Relaxed structures from a DFT study of CH3CHCH2 adsorbed on Rh(111) precovered with 9.9 CO per nm²

They can include metastable forms and reference structures, such as a clean host or a free molecule. Learned potentials proposed many of the starting structures, and made any amorphous part.

A slab (C13H6O10Rh64), relaxed in rev-vdW-DF2 with the first 32 atoms held:
93
Lattice="10.7803 0 0 -5.3901 9.336 0 0 0 27.5" pbc="T T F"
Rh 0 1.556 6
Rh 2.695 1.556 6
Rh 5.39 1.556 6
Rh 8.085 1.556 6
Rh -1.347 3.89 6
Rh 1.347 3.89 6
Rh 4.043 3.89 6
Rh 6.738 3.89 6
Rh -2.695 6.224 6
Rh 0 6.224 6
Rh 2.695 6.224 6
Rh 5.39 6.224 6
Rh -4.043 8.558 6
Rh -1.348 8.558 6
Rh 1.348 8.558 6
Rh 4.043 8.558 6
Rh 1.347 0.778 8.2
Rh 4.043 0.778 8.2
Rh 6.738 0.778 8.2
Rh 9.433 0.778 8.2
Rh 0 3.112 8.2
Rh 2.695 3.112 8.2
Rh 5.39 3.112 8.2
Rh 8.085 3.112 8.2
Rh -1.347 5.446 8.2
Rh 1.347 5.446 8.2
Rh 4.043 5.446 8.2
Rh 6.738 5.446 8.2
Rh -2.695 7.78 8.2
Rh 0 7.78 8.2
Rh 2.695 7.78 8.2
Rh 5.39 7.78 8.2
Rh 5.392 0.007 10.386
Rh 8.085 0.001 10.376
Rh 10.77 0 10.376
Rh 1.343 2.34 10.374
Rh 4.048 2.326 10.371
Rh 6.735 2.334 10.379
Rh 9.423 2.342 10.357
Rh 0.003 4.67 10.377
Rh 2.703 4.669 10.387
Rh 5.395 4.673 10.364
Rh 8.075 4.667 10.377
Rh -1.351 7.01 10.381
Rh 1.333 7.008 10.361
Rh 4.037 7.015 10.379
Rh 6.73 7.007 10.359
Rh -2.698 9.332 10.364
Rh 4.037 3.846 12.543
Rh 2.663 1.537 12.579
Rh -0.009 1.56 12.632
Rh 8.071 1.566 12.625
Rh -1.365 3.903 12.641
Rh 6.696 3.877 12.587
Rh -0.005 6.226 12.609
Rh -4.045 8.563 12.631
Rh -1.358 8.589 12.639
Rh 1.33 8.584 12.628
Rh 1.364 3.883 12.675
Rh -2.704 6.215 12.654
Rh 2.692 6.224 12.656
Rh 5.373 6.218 12.66
Rh 4.034 8.576 12.666
Rh 5.374 1.604 12.864
C 6.814 0.669 14.117
C 1.379 0.809 14.05
C -1.355 2.373 14.054
C -1.524 5.34 14.114
C 4.013 5.917 14.14
C -4.028 6.991 14.07
C 1.296 6.988 14.052
H 4.129 3.51 14.344
C 1.417 3.899 14.52
C -1.345 8.546 14.491
C 4.124 8.694 14.517
C 5.039 2.837 14.605
C 6.279 3.633 14.644
H 7.116 3.118 15.128
H 6.161 4.645 15.053
O 1.43 0.842 15.231
O -1.354 2.363 15.236
O 1.27 6.987 15.232
O 6.958 0.61 15.288
O -1.462 5.372 15.287
O 4.009 5.776 15.307
O -4.03 7.018 15.251
O -1.335 8.473 15.636
O 1.465 3.907 15.668
O 4.199 8.746 15.659
H 3.574 1.707 15.778
C 4.533 2.221 15.899
H 5.269 1.536 16.335
H 4.38 3.051 16.613

A slab (C13H6O10Rh64), relaxed in rev-vdW-DF2 with the first 32 atoms held:
93
Lattice="10.7803 0 0 -5.3901 9.336 0 0 0 27.5" pbc="T T F"
Rh 0 1.556 6
Rh 2.695 1.556 6
Rh 5.39 1.556 6
Rh 8.085 1.556 6
Rh -1.347 3.89 6
Rh 1.347 3.89 6
Rh 4.043 3.89 6
Rh 6.738 3.89 6
Rh -2.695 6.224 6
Rh 0 6.224 6
Rh 2.695 6.224 6
Rh 5.39 6.224 6
Rh -4.043 8.558 6
Rh -1.348 8.558 6
Rh 1.348 8.558 6
Rh 4.043 8.558 6
Rh 1.347 0.778 8.2
Rh 4.043 0.778 8.2
Rh 6.738 0.778 8.2
Rh 9.433 0.778 8.2
Rh 0 3.112 8.2
Rh 2.695 3.112 8.2
Rh 5.39 3.112 8.2
Rh 8.085 3.112 8.2
Rh -1.347 5.446 8.2
Rh 1.347 5.446 8.2
Rh 4.043 5.446 8.2
Rh 6.738 5.446 8.2
Rh -2.695 7.78 8.2
Rh 0 7.78 8.2
Rh 2.695 7.78 8.2
Rh 5.39 7.78 8.2
Rh 2.69 0.003 10.375
Rh 5.386 0.003 10.373
Rh 8.08 0 10.365
Rh 10.766 0.006 10.359
Rh 1.352 2.332 10.382
Rh 4.037 2.337 10.375
Rh 6.732 2.338 10.363
Rh 9.428 2.336 10.373
Rh -0.004 4.672 10.374
Rh 2.682 4.676 10.361
Rh 5.388 4.678 10.385
Rh 8.081 4.67 10.362
Rh -1.354 7.004 10.364
Rh 1.345 7.006 10.365
Rh 4.051 6.997 10.371
Rh 6.728 6.999 10.385
Rh 8.052 1.516 12.569
Rh -0.017 1.576 12.632
Rh 5.368 1.587 12.59
Rh -1.358 3.897 12.646
Rh 1.319 3.893 12.642
Rh 4.036 3.889 12.639
Rh 6.739 3.889 12.648
Rh -2.694 6.224 12.648
Rh 2.696 6.221 12.591
Rh 0.019 6.273 12.572
Rh -4.046 8.564 12.638
Rh -1.384 8.561 12.591
Rh 4.045 8.557 12.593
Rh 2.712 1.547 12.681
Rh 5.352 6.245 12.674
Rh 1.332 8.567 12.739
C 10.736 0.034 14.03
C 2.639 4.691 14.03
C -0.067 3.138 14.098
C 5.442 3.113 14.068
C -2.666 4.654 14.086
C -2.683 7.745 14.063
C 7.433 0.483 14.175
C 0.574 7.346 14.176
C 2.756 1.526 14.532
C 5.298 6.278 14.526
O 5.419 3.034 15.244
O 2.659 4.772 15.209
O -2.627 7.807 15.24
O 5.283 9.326 15.209
O 7.494 0.578 15.34
O -0.047 3.102 15.274
O -2.684 4.664 15.265
O 0.511 7.26 15.341
O 2.765 1.526 15.679
O 5.287 6.286 15.673
H -1.971 6.48 17.364
H 1.334 3.992 17.68
H -1.101 4.117 17.768
C 0.831 4.938 17.882
C -0.51 5.024 17.935
H 1.462 5.817 18.027
C -1.274 6.273 18.193
H -0.614 7.141 18.323
H -1.903 6.168 19.094

A slab (C13H6O10Rh64), relaxed in rev-vdW-DF2 with the first 32 atoms held:
93
Lattice="10.7803 0 0 -5.3901 9.336 0 0 0 27.5" pbc="T T F"
Rh 0 1.556 6
Rh 2.695 1.556 6
Rh 5.39 1.556 6
Rh 8.085 1.556 6
Rh -1.347 3.89 6
Rh 1.347 3.89 6
Rh 4.043 3.89 6
Rh 6.738 3.89 6
Rh -2.695 6.224 6
Rh 0 6.224 6
Rh 2.695 6.224 6
Rh 5.39 6.224 6
Rh -4.043 8.558 6
Rh -1.348 8.558 6
Rh 1.348 8.558 6
Rh 4.043 8.558 6
Rh 1.347 0.778 8.2
Rh 4.043 0.778 8.2
Rh 6.738 0.778 8.2
Rh 9.433 0.778 8.2
Rh 0 3.112 8.2
Rh 2.695 3.112 8.2
Rh 5.39 3.112 8.2
Rh 8.085 3.112 8.2
Rh -1.347 5.446 8.2
Rh 1.347 5.446 8.2
Rh 4.043 5.446 8.2
Rh 6.738 5.446 8.2
Rh -2.695 7.78 8.2
Rh 0 7.78 8.2
Rh 2.695 7.78 8.2
Rh 5.39 7.78 8.2
Rh 9.424 2.339 10.348
Rh 1.347 2.337 10.363
Rh 4.033 2.343 10.355
Rh 6.732 2.336 10.373
Rh -0.001 4.675 10.375
Rh 2.685 4.67 10.385
Rh 5.395 4.665 10.382
Rh 8.081 4.672 10.373
Rh -1.347 7.009 10.382
Rh 1.345 7.003 10.358
Rh 4.036 7.01 10.386
Rh 6.725 7.006 10.355
Rh -2.686 9.331 10.374
Rh -0.006 9.332 10.382
Rh 2.689 9.333 10.376
Rh 5.387 9.335 10.364
Rh -0.005 1.559 12.513
Rh 2.676 1.56 12.583
Rh 5.394 1.558 12.639
Rh 8.084 1.557 12.588
Rh -1.35 3.89 12.588
Rh 4.038 3.904 12.637
Rh -2.695 6.22 12.638
Rh -0.004 6.224 12.641
Rh 2.69 6.227 12.64
Rh 5.375 6.221 12.637
Rh -4.056 8.573 12.583
Rh 1.345 8.562 12.641
Rh 1.313 3.844 12.671
Rh 6.764 3.874 12.675
Rh -1.387 8.58 12.667
Rh 4.065 8.611 12.677
C 4.03 2.339 14.023
C 6.727 7.009 14.022
C 6.73 0.772 14.054
C -1.345 5.455 14.055
C 4.019 5.459 14.093
C 1.349 7.001 14.074
C 1.246 3.733 14.514
C 6.805 3.852 14.526
C -1.438 8.611 14.518
C 4.128 8.727 14.519
O 6.803 0.819 15.232
O 3.947 2.293 15.202
O -1.35 5.369 15.233
O -4.054 7.104 15.201
O 4.025 5.455 15.271
O 1.345 7.003 15.254
O 1.239 3.705 15.661
O 6.811 3.849 15.673
O -1.45 8.619 15.665
O 4.149 8.75 15.667
H 8.761 1.79 16.963
C -1.142 2.29 17.378
H -1.168 3.381 17.425
H -0.115 0.502 17.77
C -0.09 1.595 17.834
H 2.035 1.915 17.86
C 1.137 2.188 18.441
H 1.081 3.283 18.495
H 1.299 1.79 19.456

A slab (C13H6O10Rh64), relaxed in rev-vdW-DF2 with the first 32 atoms held:
93
Lattice="10.7803 0 0 -5.3901 9.336 0 0 0 27.5" pbc="T T F"
Rh 0 1.556 6
Rh 2.695 1.556 6
Rh 5.39 1.556 6
Rh 8.085 1.556 6
Rh -1.347 3.89 6
Rh 1.347 3.89 6
Rh 4.043 3.89 6
Rh 6.738 3.89 6
Rh -2.695 6.224 6
Rh 0 6.224 6
Rh 2.695 6.224 6
Rh 5.39 6.224 6
Rh -4.043 8.558 6
Rh -1.348 8.558 6
Rh 1.348 8.558 6
Rh 4.043 8.558 6
Rh 1.347 0.778 8.2
Rh 4.043 0.778 8.2
Rh 6.738 0.778 8.2
Rh 9.433 0.778 8.2
Rh 0 3.112 8.2
Rh 2.695 3.112 8.2
Rh 5.39 3.112 8.2
Rh 8.085 3.112 8.2
Rh -1.347 5.446 8.2
Rh 1.347 5.446 8.2
Rh 4.043 5.446 8.2
Rh 6.738 5.446 8.2
Rh -2.695 7.78 8.2
Rh 0 7.78 8.2
Rh 2.695 7.78 8.2
Rh 5.39 7.78 8.2
Rh 2.69 0.003 10.376
Rh 5.386 0.002 10.373
Rh 8.081 -0.001 10.365
Rh 10.767 0.006 10.36
Rh 1.352 2.332 10.382
Rh 4.037 2.337 10.376
Rh 6.732 2.338 10.362
Rh 9.428 2.336 10.373
Rh -0.004 4.672 10.373
Rh 2.682 4.677 10.361
Rh 5.387 4.678 10.385
Rh 8.081 4.67 10.361
Rh -1.354 7.005 10.363
Rh 1.345 7.006 10.366
Rh 4.05 6.997 10.371
Rh 6.728 6.999 10.385
Rh 8.052 1.516 12.568
Rh -0.017 1.577 12.633
Rh 5.368 1.587 12.591
Rh -1.358 3.896 12.645
Rh 1.319 3.893 12.638
Rh 4.034 3.889 12.643
Rh 6.736 3.888 12.639
Rh -2.695 6.225 12.645
Rh 2.696 6.221 12.594
Rh 0.018 6.273 12.572
Rh -4.045 8.565 12.643
Rh -1.385 8.561 12.591
Rh 4.045 8.558 12.594
Rh 2.711 1.546 12.681
Rh 5.352 6.245 12.674
Rh 1.333 8.568 12.74
C 10.736 0.036 14.031
C 2.637 4.687 14.035
C -0.062 3.147 14.096
C 5.433 3.113 14.067
C -2.674 4.652 14.076
C -2.672 7.734 14.069
C 7.428 0.488 14.174
C 0.602 7.331 14.175
C 2.758 1.517 14.532
C 5.297 6.277 14.525
O 5.421 3.036 15.243
O 2.643 4.766 15.214
O -2.612 7.788 15.245
O 5.279 9.331 15.211
O 7.489 0.587 15.34
O -0.035 3.117 15.271
O 8.072 4.657 15.254
O 0.553 7.236 15.341
O 2.77 1.51 15.679
O 5.286 6.284 15.672
H 8.898 2.515 17.256
H -2.061 6.018 17.786
H 7.776 3.723 17.945
C -1.072 5.574 17.92
H -0.218 6.252 17.917
C 8.76 3.25 18.068
C -0.916 4.247 18.065
H 0.099 3.848 18.179
H 8.762 2.667 19.004

A slab (C13H6O10Rh64), relaxed in rev-vdW-DF2 with the first 32 atoms held:
93
Lattice="10.7803 0 0 -5.3901 9.336 0 0 0 27.5" pbc="T T F"
Rh 0 1.556 6
Rh 2.695 1.556 6
Rh 5.39 1.556 6
Rh 8.085 1.556 6
Rh -1.347 3.89 6
Rh 1.347 3.89 6
Rh 4.043 3.89 6
Rh 6.738 3.89 6
Rh -2.695 6.224 6
Rh 0 6.224 6
Rh 2.695 6.224 6
Rh 5.39 6.224 6
Rh -4.043 8.558 6
Rh -1.348 8.558 6
Rh 1.348 8.558 6
Rh 4.043 8.558 6
Rh 1.347 0.778 8.2
Rh 4.043 0.778 8.2
Rh 6.738 0.778 8.2
Rh 9.433 0.778 8.2
Rh 0 3.112 8.2
Rh 2.695 3.112 8.2
Rh 5.39 3.112 8.2
Rh 8.085 3.112 8.2
Rh -1.347 5.446 8.2
Rh 1.347 5.446 8.2
Rh 4.043 5.446 8.2
Rh 6.738 5.446 8.2
Rh -2.695 7.78 8.2
Rh 0 7.78 8.2
Rh 2.695 7.78 8.2
Rh 5.39 7.78 8.2
Rh -1.346 7.01 10.347
Rh -0.004 0.009 10.373
Rh 2.684 0.015 10.361
Rh 5.383 0.013 10.363
Rh 8.08 0.007 10.376
Rh 1.352 2.332 10.372
Rh 4.038 2.337 10.375
Rh 6.729 2.332 10.355
Rh -1.353 2.351 10.392
Rh -2.685 4.668 10.379
Rh -0.001 4.653 10.393
Rh 2.695 4.655 10.373
Rh 5.387 4.663 10.362
Rh 1.344 7.001 10.366
Rh 4.032 6.997 10.369
Rh 6.735 7.002 10.353
Rh -2.689 6.2 12.52
Rh -0.055 1.581 12.615
Rh 6.753 3.909 12.58
Rh -0.06 6.232 12.554
Rh 5.403 6.228 12.635
Rh -4.047 8.518 12.637
Rh -1.368 8.536 12.628
Rh 2.674 1.538 12.702
Rh 5.4 1.564 12.652
Rh 8.055 1.569 12.657
Rh 1.32 3.901 12.662
Rh 4.053 3.89 12.672
Rh 2.655 6.218 12.657
Rh 1.307 8.532 12.698
Rh 4.009 8.551 12.682
Rh -1.421 3.968 12.828
C 5.459 4.719 14.016
C 9.593 0.739 14.089
C 4.071 2.304 14.087
C 1.154 2.368 14.07
C 5.706 7.558 14.132
C 2.748 7.677 14.117
C -0.088 7.883 14.074
C -2.716 9.176 14.081
C 6.718 1.293 14.161
C 2.202 4.96 14.159
H -2.59 6.716 14.523
C -1.706 3.593 15
C -1.365 4.944 14.99
H -0.313 5.21 15.131
O 1.168 2.337 15.248
H 8.043 3.321 15.233
O 5.539 4.642 15.195
O -0.074 7.77 15.247
O 9.579 0.718 15.264
O 6.729 1.246 15.331
O 4.055 2.321 15.261
H -0.955 2.862 15.275
O 2.252 4.927 15.328
C -2.378 5.977 15.339
O 5.665 7.58 15.302
O 2.73 7.705 15.29
O -2.709 9.167 15.258
H 7.452 5.537 15.648
H -1.989 6.636 16.131

A slab (C10O10Rh64), relaxed in rev-vdW-DF2 with the first 32 atoms held:
84
Lattice="10.7803 0 0 -5.3901 9.336 0 0 0 27.5" pbc="T T F"
Rh 0 1.556 6
Rh 2.695 1.556 6
Rh 5.39 1.556 6
Rh 8.085 1.556 6
Rh -1.347 3.89 6
Rh 1.347 3.89 6
Rh 4.043 3.89 6
Rh 6.738 3.89 6
Rh -2.695 6.224 6
Rh 0 6.224 6
Rh 2.695 6.224 6
Rh 5.39 6.224 6
Rh -4.043 8.558 6
Rh -1.348 8.558 6
Rh 1.348 8.558 6
Rh 4.043 8.558 6
Rh 1.347 0.778 8.2
Rh 4.043 0.778 8.2
Rh 6.738 0.778 8.2
Rh 9.433 0.778 8.2
Rh 0 3.112 8.2
Rh 2.695 3.112 8.2
Rh 5.39 3.112 8.2
Rh 8.085 3.112 8.2
Rh -1.347 5.446 8.2
Rh 1.347 5.446 8.2
Rh 4.043 5.446 8.2
Rh 6.738 5.446 8.2
Rh -2.695 7.78 8.2
Rh 0 7.78 8.2
Rh 2.695 7.78 8.2
Rh 5.39 7.78 8.2
Rh -0.004 0.006 10.371
Rh 2.702 0.008 10.362
Rh 8.075 0.006 10.357
Rh -1.352 2.341 10.372
Rh 1.346 2.337 10.366
Rh 4.038 2.338 10.372
Rh 6.734 2.343 10.374
Rh -2.695 4.671 10.37
Rh 0.002 4.666 10.364
Rh 2.691 4.672 10.369
Rh 5.389 4.662 10.362
Rh -1.354 7 10.364
Rh 1.341 7.004 10.373
Rh 4.036 7.003 10.371
Rh 6.735 7.004 10.386
Rh -0.007 9.334 10.379
Rh 5.384 1.558 12.621
Rh 8.074 1.551 12.631
Rh 1.329 3.908 12.563
Rh 4.032 3.904 12.649
Rh 6.755 3.942 12.572
Rh -0.006 6.227 12.612
Rh -1.379 8.514 12.572
Rh -4.066 8.569 12.627
Rh 4.057 8.553 12.566
Rh -0.003 1.554 12.698
Rh 2.68 1.56 12.662
Rh -1.35 3.876 12.671
Rh 2.69 6.233 12.72
Rh 5.37 6.237 12.65
Rh 1.353 8.567 12.663
Rh -2.703 6.229 12.757
C 0.061 4.691 14.005
C 5.363 7.82 14.031
C 6.669 0.836 14.103
C 9.361 2.135 14.111
C 4.101 2.293 14.08
C 1.372 1.256 14.186
C 7.287 5.01 14.19
C 3.737 5.209 14.174
C 1.756 7.295 14.187
C -2.005 7.511 14.192
O 0.122 4.699 15.183
O 5.32 7.855 15.209
O 6.681 0.852 15.274
O 9.32 2.206 15.282
O 4.109 2.3 15.254
O 3.838 5.236 15.338
O 1.647 7.272 15.35
O 1.381 1.173 15.351
O 7.215 4.92 15.353
O -1.955 7.607 15.355
